Relaxed structures: Mg4P2Se

In Mg4P2Se, one Se atom in 4 was replaced by Cl, Sb or Te. All runs used one cell of 28 atoms, in which the atoms and the lattice relaxed.

Cl substituting for Se in Mg4P2Se (P4/mmm), 1 in 4, relaxed in LDA:
{"group": "I4/mmm", "cell": {"a": 10.585, "c": 10.228}, "sites": [["Cl", "2b", 0, 0, 0.5], ["Mg", "4d", 0, 0.5, 0.25], ["Mg", "4e", 0, 0, 0.2496], ["Mg", "8f", 0.25, 0.25, 0.25], ["Mg", "8i", 0, 0.2486, 0], ["Mg", "8j", 0, 0.2562, 0.5], ["P", "16n", 0, 0.2475, 0.2536], ["Se", "2a", 0, 0, 0], ["Se", "4c", 0, 0.5, 0]]}

Sb substituting for Se in Mg4P2Se (P4/mmm), 1 in 4, relaxed in LDA:
{"group": "I4/mmm", "cell": {"a": 10.6, "c": 10.497}, "sites": [["Mg", "4d", 0, 0.5, 0.25], ["Mg", "4e", 0, 0, 0.2373], ["Mg", "8f", 0.25, 0.25, 0.25], ["Mg", "8i", 0, 0.2499, 0], ["Mg", "8j", 0, 0.2583, 0.5], ["P", "16n", 0, 0.2503, 0.247], ["Sb", "2b", 0, 0, 0.5], ["Se", "2a", 0, 0, 0], ["Se", "4c", 0, 0.5, 0]]}

Te substituting for Se in Mg4P2Se (P4/mmm), 1 in 4, relaxed in LDA:
{"group": "I4/mmm", "cell": {"a": 10.616, "c": 10.467}, "sites": [["Mg", "4d", 0, 0.5, 0.25], ["Mg", "4e", 0, 0, 0.2409], ["Mg", "8f", 0.25, 0.25, 0.25], ["Mg", "8i", 0, 0.2501, 0], ["Mg", "8j", 0, 0.2595, 0.5], ["P", "16n", 0, 0.2507, 0.2479], ["Se", "2a", 0, 0, 0], ["Se", "4c", 0, 0.5, 0], ["Te", "2b", 0, 0, 0.5]]}
